Relaxed structures from a DFT study of Nb on Hf's site next to a vacancy of O in HfO2 (P21/c)

They can include metastable forms and reference structures, such as a clean host or a free molecule. Learned potentials proposed many of the starting structures, and made any amorphous part.

A periodic cell (Hf47NbO95, charge +3), relaxed in HSE06:
143
Lattice="-4.2489 10.3633 -5.2169 4.2489 10.3633 5.2169 11.0918 -5.1816 -5.2374" pbc="T T T"
Nb 7.707 5.318 -9.078
O 6.636 6.427 -7.852
O 6.711 3.875 -7.776
O 6.581 9.033 -7.736
O 8.502 0.907 -7.058
O 3.44 6.102 -7.059
O 8.463 11.195 -7.019
Hf 5.033 10.196 -6.769
Hf 5.09 4.939 -6.735
Hf 7.32 2.385 -6.325
Hf 2.206 7.571 -6.325
Hf 7.198 7.731 -6.213
O 9.037 8.534 -6.122
O 9.028 -1.702 -6.017
O 3.91 3.473 -6.033
O 8.995 3.602 -6.016
O 3.907 8.671 -6.012
O -1.246 8.705 -5.945
O 5.749 1.259 -5.357
O 10.853 1.256 -5.351
O 10.862 6.4 -5.359
O 10.871 11.634 -5.359
O 10.85 -3.955 -5.324
O 0.595 6.473 -5.328
O 5.708 6.466 -5.345
O 0.618 11.629 -5.326
O 5.74 11.616 -5.336
O 6.219 3.927 -5.134
O 1.1 9.111 -5.108
O 6.216 9.108 -5.104
O 8.136 6.733 -4.639
O 8.066 1.721 -4.467
O 2.916 6.89 -4.426
O 2.944 12.075 -4.432
O 8.045 12.087 -4.418
O -2.24 11.985 -4.327
Hf 9.754 -2.329 -4.181
Hf -0.437 7.939 -4.168
Hf 9.772 7.96 -4.164
Hf 4.648 2.793 -4.143
Hf 9.76 2.81 -4.138
Hf 4.604 7.973 -4.111
Hf 9.745 13.141 -4.147
Hf -0.46 13.159 -4.12
Hf 4.662 13.18 -4.14
Hf 6.853 0.228 -3.73
Hf 11.984 0.213 -3.708
Hf 1.767 5.371 -3.7
Hf 6.874 5.382 -3.713
Hf 11.999 5.4 -3.7
Hf 1.774 10.597 -3.721
Hf 6.862 10.595 -3.676
Hf 11.983 10.579 -3.71
Hf 6.892 15.763 -3.709
O 8.568 -0.86 -3.44
O 3.471 4.281 -3.403
O 8.57 4.27 -3.386
O 8.557 9.426 -3.45
O 3.45 9.485 -3.403
O 3.476 14.658 -3.394
O 8.644 14.7 -3.422
O -1.801 9.656 -3.272
O 5.29 1.334 -2.734
O 10.419 1.348 -2.735
O 0.207 6.493 -2.728
O 5.304 6.5 -2.732
O 10.424 6.525 -2.748
O 0.136 11.658 -2.711
O 5.296 11.702 -2.716
O 10.418 11.704 -2.738
O 5.337 16.876 -2.721
O 5.788 -1.325 -2.507
O 0.67 3.829 -2.5
O 5.793 3.849 -2.509
O 10.906 3.857 -2.517
O 0.631 8.984 -2.515
O 5.766 9.031 -2.506
O 10.902 9.038 -2.519
O 0.67 14.185 -2.511
O 5.811 14.218 -2.509
O 7.608 0.912 -1.851
O 7.66 6.123 -1.894
O 2.49 0.876 -1.796
O 2.51 6.012 -1.807
O 12.733 6.062 -1.833
O 2.461 11.214 -1.807
O 7.629 11.244 -1.836
O 2.526 16.439 -1.822
Hf 4.22 -0.206 -1.529
Hf 4.225 4.943 -1.522
Hf -0.889 4.982 -1.537
Hf 9.333 4.97 -1.537
Hf -0.702 10.07 -1.458
Hf 4.208 10.146 -1.516
Hf 9.333 10.138 -1.542
Hf -0.892 15.326 -1.542
Hf 4.235 15.326 -1.539
Hf 1.312 2.381 -1.103
Hf 6.436 2.394 -1.093
Hf 11.551 2.378 -1.101
Hf 1.367 7.496 -1.076
Hf 6.443 7.56 -1.099
Hf 11.547 7.565 -1.102
Hf 6.433 12.732 -1.093
Hf 1.342 12.751 -1.085
Hf 1.349 17.895 -1.108
O 3.025 3.425 -0.771
O 13.302 3.438 -0.824
O 8.139 3.502 -0.783
O 3.045 8.623 -0.807
O 8.145 8.669 -0.792
O 3.04 13.835 -0.804
O 4.884 6.43 -0.123
O 10.017 6.442 -0.121
O 4.863 11.624 -0.113
O 0.249 3.914 0.114
O 5.338 3.914 0.113
O 10.485 3.921 0.097
O 0.286 9.076 0.107
O 5.349 9.106 0.113
O 10.468 9.103 0.093
O 0.2 14.282 0.107
O 5.354 14.3 0.096
O 0.266 19.518 0.124
O 2.082 6.873 0.805
O 7.207 6.867 0.767
O 12.353 6.884 0.781
O 2.057 12.099 0.806
O 7.189 12.063 0.781
O 2.061 17.305 0.82
Hf 3.803 7.971 1.08
Hf 8.899 7.987 1.076
Hf 3.783 13.168 1.079
Hf 6.019 5.388 1.505
Hf 6.009 10.572 1.524
O 2.593 4.282 1.807
O 2.613 9.486 1.794
O 7.703 9.459 1.836
O 2.607 14.682 1.805
O 4.443 6.481 2.488
O 4.432 11.69 2.501
O 4.911 9.004 2.729
Hf 3.331 10.144 3.651

A periodic cell (Hf47NbO95, charge -3, net moment 2 μB), relaxed in HSE06:
143
Lattice="-4.2489 10.3633 -5.2169 4.2489 10.3633 5.2169 11.0918 -5.1816 -5.2374" pbc="T T T"
Nb 7.817 5.553 -8.404
O 5.912 6.611 -7.913
O 6.652 3.764 -7.743
O 6.668 9.061 -7.743
O 8.486 0.874 -7.055
O 3.341 6.03 -7.01
O 8.483 11.247 -7.039
Hf 5.207 5.009 -6.764
Hf 5.101 10.122 -6.755
Hf 7.352 7.419 -6.399
Hf 7.305 2.362 -6.322
Hf 2.199 7.538 -6.305
O 9.051 8.622 -6.056
O 8.983 -1.67 -6.043
O 9.043 3.433 -6.038
O 3.934 3.465 -6.023
O -1.192 8.629 -6.04
O 3.889 8.652 -6.022
O 10.739 -3.822 -5.473
O 10.857 6.444 -5.359
O 5.729 11.645 -5.354
O 5.741 1.244 -5.345
O 10.849 1.257 -5.349
O 0.622 6.43 -5.334
O 5.677 6.459 -5.263
O 0.628 11.614 -5.342
O 10.849 11.592 -5.346
O 6.237 3.89 -5.092
O 1.105 9.111 -5.108
O 6.179 9.151 -5.106
O 8.085 6.861 -4.481
O -2.19 12.09 -4.462
O 8.057 1.703 -4.43
O 2.916 6.923 -4.399
O 2.938 12.083 -4.425
O 8.056 12.079 -4.438
Hf 9.811 -2.393 -4.166
Hf 9.763 7.985 -4.171
Hf 9.798 13.213 -4.165
Hf 4.654 2.82 -4.147
Hf 9.769 2.81 -4.149
Hf -0.476 8.027 -4.119
Hf 4.671 7.992 -4.147
Hf -0.535 13.133 -4.127
Hf 4.652 13.176 -4.143
Hf 6.886 0.207 -3.698
Hf 11.977 0.212 -3.709
Hf 1.754 5.409 -3.692
Hf 6.873 5.401 -3.745
Hf 11.988 5.395 -3.713
Hf 1.757 10.574 -3.692
Hf 6.874 10.587 -3.728
Hf 11.984 10.584 -3.719
Hf 6.906 15.766 -3.684
O 8.585 -0.88 -3.417
O 3.472 4.32 -3.414
O 8.584 4.299 -3.425
O -1.568 9.541 -3.421
O 3.481 9.504 -3.41
O 8.577 9.475 -3.431
O 3.463 14.671 -3.416
O 8.59 14.668 -3.415
O 10.409 6.513 -2.751
O 5.311 1.333 -2.733
O 10.42 1.345 -2.739
O 0.188 6.528 -2.719
O 5.306 6.518 -2.707
O 0.243 11.708 -2.723
O 5.318 11.699 -2.746
O 10.411 11.669 -2.745
O 5.293 16.876 -2.736
O 5.785 -1.344 -2.503
O 0.665 3.842 -2.507
O 5.781 3.851 -2.498
O 10.887 3.857 -2.501
O 0.702 9.04 -2.483
O 5.796 9.025 -2.503
O 10.893 9.024 -2.517
O 0.668 14.221 -2.477
O 5.773 14.208 -2.504
O 2.514 0.862 -1.841
O 7.62 0.877 -1.814
O 2.492 6.055 -1.797
O 7.625 6.07 -1.848
O 12.712 6.057 -1.836
O 2.531 11.249 -1.808
O 7.618 11.229 -1.82
O 2.491 16.408 -1.804
Hf -0.965 10.19 -1.556
Hf 4.219 -0.221 -1.529
Hf -0.888 4.961 -1.526
Hf 4.211 4.957 -1.517
Hf 9.33 4.972 -1.539
Hf 9.336 10.144 -1.545
Hf 4.232 10.152 -1.54
Hf -0.902 15.321 -1.516
Hf 4.211 15.339 -1.53
Hf 1.312 2.328 -1.067
Hf 6.43 2.374 -1.089
Hf 11.553 2.382 -1.095
Hf 6.435 7.546 -1.097
Hf 1.312 7.578 -1.08
Hf 11.558 7.555 -1.102
Hf 1.327 12.736 -1.093
Hf 6.478 12.761 -1.1
Hf 1.3 17.961 -1.072
O 3.044 3.454 -0.819
O 8.143 3.479 -0.809
O 13.21 3.51 -0.812
O 8.151 8.64 -0.818
O 3.049 8.651 -0.806
O 3.051 13.824 -0.807
O 4.866 6.435 -0.108
O 9.971 6.443 -0.137
O 4.894 11.626 -0.139
O 0.189 19.415 0.017
O 5.342 3.92 0.118
O 10.454 3.937 0.11
O 0.257 3.95 0.093
O 5.358 9.105 0.092
O 10.454 9.107 0.1
O 0.258 14.279 0.125
O 5.362 14.29 0.108
O 0.253 9.092 0.15
O 2.066 6.916 0.808
O 7.18 6.886 0.788
O 12.27 6.917 0.774
O 2.081 12.075 0.795
O 7.194 12.085 0.786
O 2.06 17.282 0.81
Hf 3.782 7.998 1.084
Hf 8.903 7.979 1.069
Hf 3.8 13.169 1.077
Hf 5.986 5.389 1.533
Hf 6.015 10.577 1.499
O 2.625 4.348 1.791
O 2.613 9.492 1.813
O 7.735 9.487 1.785
O 2.616 14.673 1.793
O 4.459 11.682 2.449
O 4.435 6.536 2.5
O 4.941 9.04 2.681
Hf 3.376 10.16 3.722

A periodic cell (Hf47NbO95, charge -2, net moment 1 μB), relaxed in HSE06:
143
Lattice="-4.2489 10.3633 -5.2169 4.2489 10.3633 5.2169 11.0918 -5.1816 -5.2374" pbc="T T T"
Nb 7.511 5.551 -8.754
O 6.64 3.781 -7.732
O 6.612 9.062 -7.71
O 8.48 0.862 -7.042
O 3.383 6.07 -7.043
O 8.509 6.077 -7.011
O 8.479 11.242 -7.048
Hf 5.126 4.988 -6.794
Hf 5.064 10.147 -6.752
Hf 7.299 7.559 -6.405
Hf 7.298 2.365 -6.328
Hf 2.182 7.548 -6.305
O 9.041 -1.731 -6.035
O 3.926 3.424 -6.039
O 9.009 3.459 -6.023
O -1.203 8.638 -6.029
O 9.034 8.649 -6.049
O 3.878 8.664 -6.013
O 10.809 -3.898 -5.368
O 10.864 6.436 -5.352
O 5.734 6.473 -5.403
O 10.846 11.608 -5.351
O 5.742 1.251 -5.349
O 10.849 1.253 -5.349
O 0.631 6.424 -5.337
O 0.638 11.62 -5.346
O 5.725 11.637 -5.344
O 6.228 3.939 -5.12
O 1.098 9.11 -5.108
O 6.2 9.129 -5.117
O 8.051 1.71 -4.429
O 2.936 6.9 -4.423
O 8.056 6.886 -4.44
O -2.151 12.114 -4.436
O 2.938 12.084 -4.426
O 8.056 12.058 -4.447
Hf 4.654 2.812 -4.156
Hf 9.762 2.809 -4.151
Hf 4.659 7.995 -4.158
Hf 9.757 7.972 -4.162
Hf 9.857 -2.455 -4.095
Hf -0.503 8.031 -4.115
Hf -0.496 13.152 -4.145
Hf 4.648 13.174 -4.141
Hf 9.779 13.2 -4.15
Hf 6.894 0.201 -3.704
Hf 11.98 0.217 -3.715
Hf 1.747 5.403 -3.696
Hf 6.885 5.409 -3.733
Hf 11.986 5.394 -3.715
Hf 1.759 10.58 -3.702
Hf 6.878 10.581 -3.717
Hf 11.983 10.572 -3.714
Hf 6.879 15.763 -3.701
O 8.584 -0.892 -3.408
O 3.477 4.319 -3.432
O 8.583 4.303 -3.417
O -1.637 9.485 -3.386
O 3.482 9.496 -3.418
O 8.585 9.474 -3.425
O 8.516 14.607 -3.401
O 3.465 14.675 -3.415
O 5.316 6.515 -2.757
O 5.305 1.332 -2.739
O 10.415 1.344 -2.738
O 0.188 6.527 -2.72
O 10.418 6.507 -2.742
O 0.211 11.703 -2.726
O 5.312 11.696 -2.737
O 10.411 11.667 -2.747
O 5.299 16.878 -2.728
O 5.781 -1.34 -2.503
O 0.675 3.846 -2.49
O 5.787 3.849 -2.515
O 10.893 3.85 -2.513
O 0.71 9.034 -2.496
O 5.785 9.022 -2.505
O 10.902 9.015 -2.509
O 0.674 14.218 -2.489
O 5.766 14.21 -2.494
O 2.514 0.868 -1.829
O 7.608 0.886 -1.82
O 12.727 6.048 -1.832
O 2.508 6.061 -1.816
O 7.615 6.055 -1.825
O 2.518 11.245 -1.816
O 7.611 11.215 -1.818
O 2.491 16.421 -1.81
Hf -0.921 10.136 -1.568
Hf 4.219 -0.216 -1.529
Hf -0.894 4.944 -1.508
Hf 4.225 4.965 -1.542
Hf 9.336 4.971 -1.536
Hf 4.226 10.149 -1.534
Hf 9.34 10.14 -1.544
Hf -0.895 15.329 -1.524
Hf 4.205 15.332 -1.523
Hf 6.43 2.386 -1.099
Hf 11.548 2.373 -1.098
Hf 1.32 7.56 -1.092
Hf 6.442 7.554 -1.1
Hf 11.588 7.554 -1.084
Hf 1.322 12.735 -1.088
Hf 6.457 12.744 -1.097
Hf 1.306 17.946 -1.069
Hf 1.343 2.348 -1.045
O 3.061 3.467 -0.833
O 8.15 3.473 -0.81
O 13.226 3.487 -0.811
O 8.156 8.639 -0.812
O 3.044 8.651 -0.807
O 3.042 13.826 -0.796
O 4.872 6.444 -0.131
O 9.985 6.442 -0.127
O 4.878 11.617 -0.12
O 0.264 3.929 0.125
O 5.36 3.935 0.098
O 10.453 3.93 0.101
O 0.239 9.098 0.113
O 5.357 9.106 0.102
O 10.465 9.103 0.102
O 0.247 14.281 0.118
O 5.356 14.281 0.116
O 0.196 19.454 0.079
O 2.068 6.903 0.795
O 7.182 6.895 0.789
O 12.312 6.877 0.79
O 2.082 12.071 0.798
O 7.184 12.083 0.796
O 2.063 17.254 0.799
Hf 3.783 7.995 1.08
Hf 8.902 7.984 1.074
Hf 3.796 13.165 1.094
Hf 5.996 5.397 1.522
Hf 6.008 10.58 1.517
O 2.619 4.336 1.8
O 2.609 9.481 1.813
O 7.725 9.486 1.793
O 2.614 14.665 1.809
O 4.436 6.53 2.489
O 4.446 11.688 2.494
O 4.928 9.035 2.706
Hf 3.367 10.143 3.721

A periodic cell (Hf47NbO95, charge +2, net moment 1 μB), relaxed in HSE06:
143
Lattice="-4.2489 10.3633 -5.2169 4.2489 10.3633 5.2169 11.0918 -5.1816 -5.2374" pbc="T T T"
Nb 7.759 5.364 -9.03
O 6.443 6.501 -7.914
O 6.694 3.877 -7.752
O 6.608 9.058 -7.734
O 8.497 0.9 -7.056
O 3.418 6.093 -7.055
O 8.47 11.208 -7.026
Hf 5.046 10.187 -6.769
Hf 5.092 4.95 -6.749
Hf 7.31 2.385 -6.327
Hf 2.199 7.567 -6.32
Hf 7.206 7.684 -6.26
O 9.033 8.546 -6.123
O 9.034 -1.711 -6.021
O 3.909 3.473 -6.032
O 8.989 3.574 -6.023
O -1.223 8.673 -5.986
O 3.911 8.667 -6.015
O 5.744 1.257 -5.356
O 10.853 1.255 -5.351
O 10.853 6.407 -5.374
O 10.864 11.62 -5.355
O 10.853 -3.935 -5.325
O 0.612 6.461 -5.334
O 5.715 6.454 -5.346
O 0.622 11.631 -5.33
O 5.744 11.611 -5.337
O 6.215 3.925 -5.127
O 1.102 9.114 -5.107
O 6.235 9.089 -5.121
O 8.123 6.75 -4.623
O 8.063 1.718 -4.462
O 2.925 6.894 -4.424
O 2.946 12.078 -4.434
O 8.054 12.084 -4.426
O -2.206 12.005 -4.3
Hf 9.771 -2.358 -4.155
Hf -0.459 7.972 -4.152
Hf 9.77 7.956 -4.175
Hf 4.647 2.799 -4.144
Hf 9.761 2.812 -4.144
Hf 4.619 7.977 -4.121
Hf -0.442 13.175 -4.118
Hf 4.66 13.181 -4.139
Hf 9.766 13.162 -4.142
Hf 6.862 0.225 -3.726
Hf 11.985 0.219 -3.711
Hf 1.759 5.385 -3.702
Hf 6.873 5.383 -3.715
Hf 11.997 5.394 -3.709
Hf 1.775 10.593 -3.717
Hf 6.875 10.592 -3.69
Hf 11.982 10.576 -3.713
Hf 6.886 15.766 -3.709
O 8.566 9.432 -3.45
O 8.576 -0.867 -3.433
O 3.468 4.288 -3.403
O 8.571 4.274 -3.392
O 3.463 9.488 -3.41
O 3.476 14.663 -3.401
O 8.621 14.688 -3.421
O -1.686 9.567 -3.35
O 10.426 6.521 -2.755
O 5.297 1.336 -2.735
O 10.42 1.354 -2.736
O 0.202 6.507 -2.728
O 5.306 6.503 -2.733
O 0.163 11.674 -2.719
O 5.304 11.701 -2.722
O 10.421 11.704 -2.739
O 5.327 16.88 -2.727
O 5.789 -1.325 -2.507
O 0.671 3.834 -2.495
O 5.789 3.851 -2.507
O 10.907 3.858 -2.517
O 0.659 9.004 -2.5
O 5.775 9.03 -2.511
O 10.903 9.034 -2.52
O 0.674 14.196 -2.508
O 5.802 14.218 -2.506
O 7.656 6.115 -1.886
O 2.49 0.876 -1.786
O 7.613 0.906 -1.846
O 2.506 6.025 -1.807
O 12.735 6.058 -1.832
O 2.485 11.227 -1.814
O 7.63 11.241 -1.838
O 2.517 16.433 -1.822
Hf 4.221 -0.208 -1.529
Hf 4.219 4.949 -1.524
Hf -0.896 4.976 -1.53
Hf 9.337 4.971 -1.54
Hf -0.765 10.083 -1.505
Hf 4.217 10.148 -1.522
Hf 9.337 10.137 -1.545
Hf -0.894 15.326 -1.537
Hf 4.229 15.33 -1.532
Hf 1.307 2.385 -1.099
Hf 6.439 2.391 -1.096
Hf 11.558 2.379 -1.098
Hf 1.356 7.518 -1.079
Hf 6.443 7.56 -1.1
Hf 11.559 7.564 -1.103
Hf 1.338 12.742 -1.089
Hf 6.438 12.735 -1.095
Hf 1.339 17.904 -1.095
O 3.028 3.43 -0.771
O 13.299 3.448 -0.82
O 8.144 3.497 -0.79
O 3.048 8.633 -0.806
O 8.148 8.666 -0.798
O 3.038 13.835 -0.802
O 4.882 6.434 -0.123
O 10.01 6.443 -0.127
O 4.867 11.623 -0.114
O 0.253 3.913 0.121
O 5.346 3.921 0.111
O 10.481 3.922 0.098
O 0.262 9.087 0.099
O 5.354 9.108 0.113
O 10.47 9.105 0.093
O 0.206 14.277 0.106
O 5.352 14.294 0.103
O 0.267 19.49 0.152
O 2.077 6.891 0.806
O 7.205 6.878 0.77
O 12.336 6.89 0.783
O 2.058 12.092 0.799
O 7.187 12.068 0.785
O 2.07 17.279 0.808
Hf 3.799 7.981 1.083
Hf 8.903 7.991 1.074
Hf 3.782 13.168 1.079
Hf 6.02 5.398 1.51
Hf 6.009 10.575 1.525
O 2.606 4.301 1.799
O 2.617 9.491 1.802
O 7.712 9.475 1.823
O 2.608 14.676 1.807
O 4.442 6.495 2.491
O 4.436 11.697 2.502
O 4.915 9.017 2.733
Hf 3.345 10.148 3.679

A periodic cell (Hf47NbO95, charge +1), relaxed in HSE06:
143
Lattice="-4.2489 10.3633 -5.2169 4.2489 10.3633 5.2169 11.0918 -5.1816 -5.2374" pbc="T T T"
Nb 7.792 5.427 -8.961
O 6.318 6.508 -7.967
O 6.666 3.858 -7.731
O 6.637 9.031 -7.74
O 8.488 0.887 -7.051
O 3.401 6.078 -7.054
O 8.478 11.22 -7.036
Hf 5.09 4.944 -6.754
Hf 5.08 10.155 -6.763
Hf 7.3 2.377 -6.322
Hf 2.198 7.56 -6.318
Hf 7.286 7.566 -6.339
O 9.039 8.578 -6.1
O 9.027 -1.712 -6.035
O 3.905 3.468 -6.027
O 8.992 3.521 -6.031
O -1.213 8.662 -6.001
O 3.908 8.658 -6.023
O 10.849 1.258 -5.354
O 5.741 6.436 -5.368
O 10.842 6.427 -5.376
O 10.862 11.621 -5.351
O 10.851 -3.913 -5.339
O 5.736 1.252 -5.348
O 0.615 6.458 -5.332
O 0.617 11.627 -5.331
O 5.744 11.609 -5.342
O 6.21 3.915 -5.114
O 1.104 9.111 -5.108
O 6.246 9.076 -5.137
O 8.105 6.795 -4.559
O 8.056 1.714 -4.449
O 2.941 6.887 -4.434
O 2.938 12.077 -4.429
O 8.059 12.078 -4.431
O -2.206 12.034 -4.324
Hf 9.77 -2.366 -4.162
Hf 9.77 7.967 -4.172
Hf 4.646 2.798 -4.138
Hf 9.764 2.808 -4.147
Hf -0.46 7.983 -4.144
Hf 4.649 7.983 -4.146
Hf -0.434 13.186 -4.116
Hf 4.655 13.174 -4.139
Hf 9.777 13.176 -4.136
Hf 6.872 0.218 -3.715
Hf 11.987 0.219 -3.715
Hf 1.761 5.397 -3.701
Hf 6.874 5.383 -3.717
Hf 11.989 5.389 -3.717
Hf 1.766 10.583 -3.706
Hf 6.878 10.577 -3.712
Hf 11.982 10.577 -3.714
Hf 6.88 15.764 -3.709
O 8.586 -0.872 -3.428
O 3.463 4.291 -3.402
O 8.576 4.281 -3.402
O 8.577 9.449 -3.442
O 3.465 9.476 -3.414
O -1.682 9.558 -3.393
O 3.474 14.669 -3.406
O 8.597 14.676 -3.421
O 10.424 6.515 -2.753
O 5.304 1.332 -2.731
O 10.425 1.341 -2.739
O 0.197 6.515 -2.728
O 5.308 6.504 -2.744
O 0.18 11.694 -2.727
O 5.306 11.694 -2.732
O 10.419 11.696 -2.738
O 5.316 16.878 -2.728
O 5.786 -1.331 -2.506
O 0.67 3.839 -2.499
O 5.783 3.847 -2.501
O 10.904 3.851 -2.511
O 0.622 9.03 -2.503
O 5.782 9.025 -2.514
O 10.902 9.03 -2.519
O 0.676 14.207 -2.504
O 5.791 14.212 -2.504
O 7.641 6.091 -1.864
O 2.494 0.879 -1.792
O 7.622 0.887 -1.831
O 2.5 6.047 -1.809
O 12.733 6.055 -1.83
O 2.497 11.231 -1.818
O 7.623 11.236 -1.836
O 2.508 16.432 -1.813
Hf 4.22 -0.21 -1.53
Hf -0.898 4.975 -1.53
Hf 4.211 4.956 -1.526
Hf 9.336 4.966 -1.539
Hf -0.892 10.142 -1.534
Hf 4.219 10.145 -1.531
Hf 9.334 10.14 -1.544
Hf -0.894 15.329 -1.529
Hf 4.222 15.331 -1.53
Hf 1.304 2.387 -1.106
Hf 6.444 2.377 -1.096
Hf 11.563 2.376 -1.095
Hf 1.327 7.554 -1.084
Hf 6.442 7.556 -1.102
Hf 11.556 7.558 -1.107
Hf 1.329 12.735 -1.092
Hf 6.439 12.731 -1.099
Hf 1.331 17.921 -1.082
O 3.029 3.44 -0.775
O 8.147 3.483 -0.796
O 13.294 3.457 -0.815
O 3.036 8.646 -0.804
O 8.149 8.658 -0.803
O 3.038 13.83 -0.806
O 4.877 6.437 -0.126
O 9.998 6.44 -0.129
O 4.869 11.621 -0.12
O 0.251 3.922 0.111
O 5.348 3.925 0.114
O 10.474 3.92 0.1
O 0.237 9.101 0.108
O 5.35 9.107 0.111
O 10.469 9.104 0.095
O 0.223 14.284 0.108
O 5.35 14.295 0.104
O 0.264 19.493 0.172
O 2.068 6.902 0.8
O 7.196 6.888 0.777
O 12.318 6.894 0.78
O 2.059 12.085 0.794
O 7.182 12.07 0.787
O 2.07 17.28 0.813
Hf 3.787 7.988 1.083
Hf 8.903 7.991 1.074
Hf 3.781 13.17 1.073
Hf 6.016 5.406 1.516
Hf 6.005 10.576 1.523
O 2.613 4.309 1.797
O 2.615 9.493 1.81
O 7.714 9.482 1.815
O 2.611 14.678 1.802
O 4.441 6.51 2.491
O 4.437 11.7 2.496
O 4.916 9.028 2.737
Hf 3.352 10.153 3.7

A periodic cell (Hf47NbO95, charge +1), relaxed in HSE06:
143
Lattice="-4.2489 10.3633 -5.2169 4.2489 10.3633 5.2169 11.0918 -5.1816 -5.2374" pbc="T T T"
Nb 7.743 5.436 -8.988
O 6.665 3.908 -7.743
O 6.602 8.926 -7.748
O 8.432 6.045 -7.106
O 3.41 6.088 -7.069
O 8.484 0.884 -7.046
O 8.476 11.215 -7.045
Hf 5.077 10.14 -6.76
Hf 5.065 4.919 -6.747
Hf 7.307 2.388 -6.318
Hf 2.191 7.557 -6.317
Hf 7.349 7.56 -6.331
O 9.033 -1.719 -6.044
O 3.899 3.46 -6.022
O 9.01 3.481 -6.018
O 9.041 8.641 -6.034
O -1.217 8.663 -6.009
O 3.892 8.663 -6.025
O 5.763 6.447 -5.456
O 10.853 1.259 -5.355
O 10.84 6.438 -5.355
O 10.856 11.639 -5.356
O 10.848 -3.931 -5.282
O 5.737 1.258 -5.344
O 0.62 6.447 -5.337
O 0.616 11.624 -5.332
O 5.739 11.621 -5.347
O 6.207 3.917 -5.113
O 1.099 9.108 -5.109
O 6.224 9.111 -5.125
O 8.048 1.719 -4.44
O 2.954 6.878 -4.449
O 8.066 6.883 -4.444
O -2.209 12.021 -4.389
O 2.934 12.077 -4.425
O 8.056 12.083 -4.432
Hf 9.763 -2.358 -4.187
Hf 4.656 7.994 -4.161
Hf 4.648 2.794 -4.13
Hf 9.767 2.798 -4.146
Hf -0.476 7.998 -4.136
Hf 9.774 7.992 -4.142
Hf -0.436 13.176 -4.125
Hf 4.653 13.169 -4.142
Hf 9.768 13.18 -4.146
Hf 6.871 0.216 -3.712
Hf 11.999 0.216 -3.723
Hf 1.761 5.402 -3.708
Hf 6.886 5.391 -3.72
Hf 11.981 5.392 -3.717
Hf 1.76 10.577 -3.701
Hf 6.874 10.579 -3.709
Hf 11.985 10.587 -3.713
Hf 6.871 15.764 -3.711
O 8.586 -0.866 -3.436
O 3.464 4.292 -3.409
O 8.588 4.297 -3.414
O -1.705 9.485 -3.381
O 3.467 9.471 -3.413
O 8.591 9.49 -3.425
O 3.477 14.672 -3.414
O 8.586 14.667 -3.419
O 5.315 6.505 -2.775
O 5.303 1.33 -2.727
O 10.429 1.307 -2.743
O 0.194 6.52 -2.73
O 10.425 6.516 -2.736
O 0.177 11.695 -2.728
O 5.3 11.695 -2.728
O 10.424 11.724 -2.735
O 5.314 16.876 -2.73
O 5.78 -1.333 -2.507
O 0.673 3.845 -2.503
O 5.783 3.843 -2.503
O 10.899 3.835 -2.511
O 0.639 9.037 -2.503
O 5.783 9.027 -2.51
O 10.903 9.037 -2.511
O 0.674 14.207 -2.506
O 5.791 14.212 -2.503
O 2.498 0.885 -1.806
O 7.62 0.877 -1.825
O 2.504 6.058 -1.822
O 7.62 6.056 -1.831
O 12.732 6.055 -1.827
O 2.496 11.231 -1.815
O 7.615 11.24 -1.822
O 2.506 16.428 -1.82
Hf 4.219 -0.212 -1.53
Hf -0.892 4.983 -1.536
Hf 4.214 4.961 -1.539
Hf 9.333 4.961 -1.535
Hf -0.911 10.146 -1.525
Hf 4.216 10.142 -1.531
Hf 9.329 10.152 -1.536
Hf -0.882 15.335 -1.524
Hf 4.22 15.328 -1.529
Hf 1.317 2.389 -1.104
Hf 6.444 2.373 -1.095
Hf 11.556 2.366 -1.099
Hf 1.323 7.56 -1.093
Hf 6.446 7.556 -1.109
Hf 11.549 7.557 -1.104
Hf 1.325 12.734 -1.088
Hf 6.424 12.728 -1.093
Hf 1.338 17.917 -1.093
O 3.028 3.453 -0.784
O 8.152 3.468 -0.805
O 13.288 3.453 -0.82
O 3.034 8.647 -0.8
O 8.156 8.651 -0.81
O 3.038 13.827 -0.805
O 4.879 6.439 -0.14
O 9.995 6.44 -0.124
O 4.863 11.618 -0.111
O 0.25 3.926 0.103
O 5.344 3.923 0.111
O 10.471 3.923 0.098
O 0.237 9.104 0.111
O 5.35 9.105 0.109
O 10.47 9.103 0.098
O 0.243 14.298 0.112
O 5.348 14.29 0.104
O 0.255 19.525 0.15
O 2.075 6.883 0.792
O 7.189 6.898 0.782
O 12.324 6.886 0.777
O 2.062 12.081 0.799
O 7.179 12.074 0.792
O 2.069 17.267 0.795
Hf 3.79 7.986 1.077
Hf 8.899 7.992 1.075
Hf 3.778 13.172 1.079
Hf 6.018 5.402 1.507
Hf 6.004 10.577 1.524
O 2.596 4.274 1.817
O 2.608 9.484 1.811
O 7.713 9.486 1.808
O 2.611 14.682 1.803
O 4.442 6.507 2.481
O 4.428 11.702 2.517
O 4.913 9.026 2.73
Hf 3.341 10.145 3.687
